Relaxed surfaces of HgNi6O7 (P-3m1)

Miller indices refer to the conventional cell with roughly a = 3.0 Å, c = 18.0 Å. A slab's termination, or an adsorbate's site, needn't be the most stable one. Unless it was free, the lattice is the bulk crystal's, which may come from another functional.

A (01-15) slab (5 Hg, 30 Ni and 35 O atoms, net moment 0.4 μB), relaxed in r2SCAN+U with the first 28 atoms held:
70
Lattice="3.0092 0 0 -1.5046 22.2198 0 0 0 23.7573" pbc="T T F"
O 0 4.678 10.118
Ni 1.505 6.032 10.21
O 0 7.519 10.206
Ni 1.505 8.988 10.215
O 0 10.46 10.222
Ni 1.505 11.931 10.229
O 0 13.402 10.236
Ni 1.505 14.874 10.244
O 0 16.345 10.251
Ni 1.505 17.816 10.258
O 0 19.285 10.267
Ni 1.505 20.772 10.263
O 0 22.127 10.355
Hg 0 3.056 11.292
O 1.505 6.206 12.229
Ni 0 7.56 12.321
O 1.505 9.048 12.317
Ni 0 10.517 12.325
O 1.505 11.988 12.333
Ni 0 13.459 12.34
O 1.505 14.931 12.347
Ni 1.505 0.081 12.374
Ni 0 16.402 12.355
O 1.505 17.873 12.362
Ni 0 19.344 12.369
O 1.505 20.813 12.378
O 0 1.435 12.465
Hg 1.505 4.585 13.403
Hg 1.505 22.073 6.556
O 1.505 3.186 7.956
Ni 0 4.489 8.147
O 1.505 6.018 8.134
O 1.505 8.971 8.145
Ni 0 7.473 8.164
Ni 0 10.416 8.176
O 1.505 11.91 8.161
Ni 0 13.347 8.19
O 1.505 14.832 8.174
Ni 0 16.254 8.21
O 1.505 17.741 8.196
Ni 0 19.151 8.225
O 1.505 20.395 8.176
Hg 1.505 1.479 9.039
O 0 10.597 14.392
Ni 1.505 12.028 14.395
O 0 13.509 14.425
Ni 1.505 14.978 14.427
O 0 16.431 14.436
Ni 1.505 17.916 14.449
O 1.505 0.092 14.469
Ni 0 1.605 14.473
O 0 7.721 14.462
Ni 1.505 9.066 14.527
O 0 19.367 14.451
Ni 1.505 20.859 14.463
O 1.505 2.952 14.557
Hg 0 6.142 15.742
Ni 1.505 0.144 16.512
O 0 1.596 16.541
Ni 1.505 3.125 16.543
O 1.505 9.516 16.488
Ni 0 10.705 16.458
O 1.505 12.066 16.473
Ni 0 13.594 16.455
O 1.505 14.995 16.505
Ni 0 16.494 16.484
O 1.505 17.923 16.517
Ni 0 19.422 16.499
O 1.505 20.862 16.53
O 0 4.409 16.764

A (01-16) slab (6 Hg, 36 Ni and 42 O atoms), relaxed in r2SCAN+U with the first 28 atoms held:
84
Lattice="3.0092 0 0 0 23.8417 0 0 0 25.286" pbc="T T F"
Ni 1.505 14.137 11.033
O 0 15.494 11.005
O 0 12.656 11.169
Ni 1.505 11.192 11.29
O 0 9.726 11.413
Ni 1.505 8.26 11.536
O 0 6.793 11.659
Hg 1.505 18.714 11.659
Ni 1.505 5.327 11.782
O 0 3.861 11.905
Ni 1.505 2.395 12.028
O 0 0.931 12.15
O 0 21.934 12.314
Ni 1.505 23.292 12.286
Ni 0 15.846 13
O 1.505 17.203 12.972
O 1.505 14.365 13.136
Ni 0 12.901 13.258
O 1.505 11.435 13.381
Ni 0 9.969 13.504
O 1.505 8.503 13.627
Hg 0 20.423 13.627
Ni 0 7.036 13.75
O 1.505 5.57 13.873
Ni 0 4.104 13.996
O 1.505 2.64 14.117
Ni 0 1.159 14.253
O 1.505 23.643 14.281
Hg 1.505 13.906 6.715
O 0 11.976 7.041
Ni 1.505 10.665 7.191
O 0 9.242 7.3
Ni 1.505 7.776 7.44
O 0 6.343 7.53
Ni 1.505 4.873 7.676
O 0 3.427 7.773
Ni 1.505 1.949 7.92
O 0 0.495 8.019
Ni 1.505 22.85 8.171
O 0 18.544 8.343
O 0 21.388 8.277
Ni 1.505 19.856 8.423
O 1.505 13.718 9.034
Ni 0 12.434 9.067
O 1.505 10.952 9.235
Ni 0 9.482 9.352
O 1.505 8.024 9.472
Hg 0 16.912 9.535
Ni 0 6.558 9.588
O 1.505 5.105 9.714
Ni 0 3.631 9.83
O 1.505 2.176 9.956
Ni 0 0.7 10.074
O 1.505 23.085 10.203
Ni 0 21.586 10.331
O 1.505 20.241 10.373
O 0 18.897 14.913
Ni 1.505 17.551 14.955
O 0 16.053 15.083
Ni 1.505 14.596 15.212
O 0 13.12 15.33
Ni 1.505 11.665 15.456
O 0 10.191 15.572
Ni 1.505 8.739 15.698
O 0 7.272 15.813
Hg 1.505 22.226 15.751
Ni 1.505 5.814 15.934
O 0 4.344 16.051
Ni 1.505 2.862 16.219
O 0 1.578 16.252
Ni 0 19.282 16.863
O 1.505 20.593 16.943
O 1.505 17.749 17.009
Ni 0 16.288 17.115
O 1.505 14.801 17.267
Ni 0 13.347 17.366
O 1.505 11.869 17.513
Ni 0 10.423 17.61
Ni 0 7.521 17.846
O 1.505 8.954 17.756
O 1.505 6.054 17.986
Ni 0 4.632 18.095
O 1.505 3.32 18.245
Hg 0 1.391 18.57

A (01-13) slab (5 Hg, 30 Ni and 35 O atoms), relaxed in r2SCAN+U with the first 25 atoms held:
70
Lattice="3.0092 0 0 -1.5046 19.6229 0 0 0 25.7677" pbc="T T F"
Ni 0 16.484 10.748
O 0 7.46 10.88
O 1.505 17.787 11.129
Ni 1.505 8.895 11.203
O 0 10.331 11.527
O 1.505 2.874 11.925
Ni 1.505 11.766 11.851
O 0 13.201 12.174
Ni 0 4.177 12.306
Ni 1.505 14.636 12.498
O 1.505 5.63 12.622
Hg 1.505 1.038 12.722
O 0 16.069 12.823
Ni 0 7.063 12.946
Ni 1.505 17.523 13.138
O 1.505 8.499 13.27
O 0 18.825 13.519
Ni 0 9.934 13.594
O 1.505 11.369 13.917
Ni 0 12.804 14.241
O 0 3.912 14.315
O 1.505 14.239 14.565
Ni 1.505 5.215 14.696
Ni 0 15.675 14.888
O 0 6.669 15.012
O 1.505 0.887 7.015
Ni 1.505 9.995 7.261
Ni 0 2.092 7.545
O 0 11.258 7.458
Hg 0 18.621 7.649
Ni 1.505 12.666 7.825
O 1.505 3.571 7.891
O 0 14.021 8.1
Ni 0 4.944 8.234
Ni 1.505 15.446 8.377
O 1.505 6.41 8.534
O 0 16.763 8.488
Ni 0 7.764 8.856
O 1.505 9.252 9.103
O 0 1.811 9.516
Ni 0 10.738 9.51
O 1.505 12.165 9.801
Ni 1.505 3.109 9.92
Ni 0 13.625 10.146
O 0 4.589 10.247
Hg 1.505 19.582 10.263
O 1.505 15.065 10.397
Ni 1.505 5.997 10.574
Hg 0 2.113 15.187
O 1.505 17.131 15.166
Ni 1.505 8.1 15.327
Ni 0 18.57 15.533
O 0 9.511 15.608
O 0 0.262 15.906
Ni 1.505 10.978 15.954
O 0 12.373 16.24
Ni 1.505 13.875 16.745
O 1.505 4.967 16.901
O 0 15.338 16.874
Ni 0 6.302 17.062
Ni 1.505 16.718 17.21
O 1.505 7.697 17.347
O 0 18.151 17.541
Ni 0 9.11 17.63
Hg 1.505 3.11 17.761
Ni 1.505 19.605 17.886
O 1.505 10.487 17.952
Ni 0 11.909 18.258
O 1.505 1.218 18.382
O 1.505 13.066 18.53

A (01-15) slab (10 Hg, 60 Ni and 70 O atoms), relaxed in r2SCAN+U with the first 30 atoms held:
140
Lattice="3.0092 0 0 0 44.4397 0 0 0 24.6945" pbc="T T F"
Hg 0 3.056 11.292
Hg 1.505 25.276 11.292
O 1.505 6.206 12.229
O 0 28.426 12.229
Ni 0 7.56 12.321
O 1.505 9.048 12.317
Ni 0 10.517 12.325
O 1.505 11.988 12.333
Ni 0 13.459 12.34
O 1.505 14.931 12.347
Ni 1.505 29.78 12.321
O 0 31.267 12.317
Ni 1.505 32.736 12.325
O 0 34.208 12.333
Ni 1.505 35.679 12.34
O 0 37.15 12.347
Ni 1.505 0.081 12.374
Ni 0 16.402 12.355
O 1.505 17.873 12.362
Ni 0 19.344 12.369
O 1.505 20.813 12.378
Ni 0 22.301 12.374
Ni 1.505 38.622 12.355
O 0 40.093 12.362
Ni 1.505 41.564 12.369
O 0 43.033 12.378
O 0 1.435 12.465
O 1.505 23.655 12.465
Hg 1.505 4.585 13.403
Hg 0 26.805 13.403
Hg 0 44.278 6.539
O 1.505 3.255 7.926
O 0 25.45 7.928
Ni 1.505 26.734 8.15
O 0 42.567 8.13
Ni 0 4.542 8.151
O 1.505 6.063 8.154
Ni 0 7.511 8.186
O 1.505 9.008 8.167
Ni 0 10.446 8.196
O 1.505 11.945 8.177
Ni 0 13.372 8.211
O 1.505 14.87 8.189
Ni 0 16.272 8.239
O 1.505 17.797 8.221
Ni 0 19.161 8.235
O 1.505 20.35 8.205
O 0 28.257 8.153
Ni 1.505 29.713 8.185
O 0 31.205 8.167
Ni 1.505 32.648 8.197
O 0 34.135 8.178
Ni 1.505 35.568 8.213
O 0 37.046 8.194
Ni 1.505 38.458 8.24
O 0 39.941 8.221
Ni 1.505 41.329 8.224
Hg 1.505 1.533 8.97
Hg 0 23.718 8.952
O 0 4.692 10.138
O 1.505 26.906 10.136
Ni 1.505 6.042 10.223
O 0 7.552 10.23
Ni 1.505 9.007 10.237
O 0 10.5 10.243
Ni 1.505 11.948 10.245
Ni 1.505 20.797 10.166
O 0 22.142 10.233
Ni 0 28.254 10.221
O 1.505 29.76 10.229
Ni 0 31.217 10.236
O 1.505 32.705 10.245
Ni 0 34.157 10.246
Ni 0 43.017 10.159
O 1.505 44.371 10.232
O 0 13.433 10.259
Ni 1.505 14.886 10.266
O 0 16.355 10.27
Ni 1.505 17.835 10.299
O 0 19.266 10.303
O 1.505 35.637 10.263
Ni 0 37.093 10.268
O 1.505 38.564 10.279
Ni 0 40.042 10.292
O 1.505 41.503 10.283
O 0 10.595 14.392
Ni 1.505 12.025 14.396
O 0 13.506 14.424
Ni 1.505 14.975 14.428
O 0 16.428 14.435
Ni 1.505 17.913 14.449
O 1.505 32.798 14.412
Ni 0 34.258 14.403
O 1.505 35.737 14.415
Ni 0 37.207 14.426
O 1.505 38.664 14.432
Ni 0 40.144 14.449
O 1.505 41.596 14.45
O 1.505 0.101 14.466
Ni 0 1.607 14.474
O 0 7.72 14.462
Ni 1.505 9.064 14.529
O 0 19.361 14.451
Ni 1.505 20.854 14.458
O 0 22.309 14.465
Ni 1.505 23.82 14.472
O 1.505 29.929 14.463
Ni 0 31.284 14.535
Ni 0 43.083 14.458
O 1.505 2.955 14.558
O 0 25.169 14.557
Hg 0 6.143 15.743
Hg 1.505 28.328 15.725
Ni 1.505 0.148 16.51
O 0 1.604 16.542
Ni 1.505 3.127 16.545
O 1.505 9.511 16.489
Ni 0 10.7 16.46
O 1.505 12.064 16.474
Ni 0 13.589 16.455
O 1.505 14.991 16.506
Ni 0 16.489 16.484
O 1.505 17.916 16.518
Ni 0 19.415 16.498
O 1.505 20.853 16.527
Ni 0 22.35 16.509
O 1.505 23.798 16.541
Ni 0 25.319 16.544
Ni 1.505 32.971 16.47
O 0 34.36 16.474
Ni 1.505 35.842 16.454
O 0 37.255 16.501
Ni 1.505 38.732 16.482
O 0 40.165 16.517
Ni 1.505 41.653 16.497
O 0 43.096 16.528
O 0 31.733 16.564
O 0 4.411 16.767
O 1.505 26.606 16.769
Hg 0 30.023 18.156

A (01-13) slab (10 Hg, 60 Ni and 70 O atoms), relaxed in r2SCAN+U:
140
Lattice="6.0184 0 0 -1.5046 19.6229 0 0 0 26.0914" pbc="T T F"
O 0 8.481 7.255
O 1.505 0.87 7.579
O 4.514 0.863 7.586
Ni 1.399 9.703 7.568
Ni 4.619 9.703 7.568
O 3.009 10.952 7.757
O 0 11.149 7.839
Hg 0 18.534 7.959
Hg 3.009 18.525 7.959
Ni 0 2.094 8.091
Ni 3.009 2.093 8.09
Ni 1.513 12.463 8.076
Ni 4.505 12.463 8.076
O 3.009 13.84 8.277
O 0 13.87 8.288
O 1.499 3.543 8.429
O 4.519 3.542 8.428
Ni 1.503 15.268 8.497
Ni 4.516 15.268 8.497
O 0 16.602 8.598
O 3.009 16.592 8.593
Ni 0 4.937 8.756
Ni 3.009 4.919 8.761
O 1.532 6.332 9.062
O 4.486 6.331 9.062
Ni 0 7.739 9.123
Ni 3.009 7.696 9.356
O 1.544 9.2 9.54
O 4.474 9.2 9.54
Ni 3.009 10.638 9.826
Ni 0 10.653 9.851
O 0 1.86 10.081
O 3.009 1.862 10.079
O 1.509 12.089 10.092
O 4.51 12.09 10.092
Ni 0.001 13.53 10.336
Ni 3.008 13.529 10.34
Ni 1.504 3.156 10.473
Ni 4.514 3.155 10.472
O 1.506 14.974 10.543
O 4.512 14.974 10.543
Hg 1.505 19.56 10.554
Hg 4.514 19.558 10.555
O 0 4.59 10.804
O 3.009 4.591 10.816
Ni 0.001 16.408 10.773
Ni 3.008 16.407 10.773
Ni 1.495 6.006 11.087
Ni 4.523 6.006 11.087
O 1.505 17.666 11.148
O 4.513 17.664 11.148
O 0 7.446 11.364
O 3.009 7.453 11.385
Ni 1.497 8.855 11.617
Ni 4.522 8.855 11.616
O 0.001 10.304 11.882
O 3.008 10.304 11.889
Ni 1.508 11.744 12.151
Ni 4.51 11.744 12.153
O 0 13.179 12.392
O 3.009 13.182 12.394
O 1.504 2.947 12.506
O 4.515 2.947 12.506
Ni 4.514 14.623 12.647
Ni 1.504 14.621 12.661
Ni 0 4.23 12.896
Ni 3.009 4.23 12.895
O 0 16.029 12.896
O 3.009 16.029 12.897
Hg 1.505 1.038 13.045
Hg 4.514 1.039 13.045
O 1.505 5.671 13.194
O 4.514 5.67 13.193
Ni 1.505 17.47 13.194
Ni 4.514 17.47 13.195
Ni 0 7.079 13.429
Ni 3.009 7.077 13.443
O 0.001 18.753 13.584
O 3.008 18.753 13.584
O 1.504 8.521 13.699
O 4.514 8.518 13.696
Ni -0.003 9.956 13.939
Ni 3.012 9.956 13.937
O 1.504 11.396 14.208
O 4.515 11.396 14.202
Ni 0.008 12.845 14.473
Ni 3.001 12.846 14.474
O 4.514 14.247 14.706
O 1.504 14.255 14.726
O 0 4.034 14.943
O 3.01 4.036 14.943
Ni 0.009 15.694 15.003
Ni 3 15.694 15.003
Ni 1.504 5.292 15.318
Ni 4.515 5.293 15.317
O 1.505 17.11 15.286
O 4.514 17.109 15.274
Hg 0 2.14 15.536
Hg 3.009 2.142 15.535
O -0.002 6.726 15.547
O 3.011 6.726 15.547
Ni 0 18.544 15.618
Ni 3.009 18.544 15.618
Ni 1.504 8.17 15.754
Ni 4.514 8.171 15.751
O 0 0.215 16.011
O 3.009 0.217 16.009
O -0.004 9.611 15.998
O 3.013 9.61 15.998
Ni 1.505 11.047 16.239
Ni 4.514 11.063 16.264
O -0.04 12.501 16.55
O 3.049 12.501 16.55
Ni 4.514 14.005 16.734
Ni 1.504 13.961 16.967
O -0.028 15.368 17.028
O 3.037 15.369 17.028
Ni 1.504 16.763 17.334
Ni 4.514 16.781 17.329
O 1.505 5.098 17.493
O 4.514 5.108 17.498
Ni 0.002 6.432 17.593
Ni 3.007 6.432 17.593
O 0.005 18.157 17.662
O 3.004 18.158 17.662
O 1.505 7.83 17.802
O 4.514 7.86 17.814
Ni -0.009 9.237 18.014
Ni 3.018 9.237 18.014
Ni 1.505 19.606 17.998
Ni 4.514 19.607 18
Hg 1.504 3.167 18.131
Hg 4.514 3.175 18.131
O 1.505 10.551 18.251
O 4.514 10.749 18.334
O 1.504 1.208 18.51
O 4.514 1.214 18.504
Ni 0.106 11.997 18.522
Ni 2.904 11.997 18.522
O 1.505 13.219 18.835
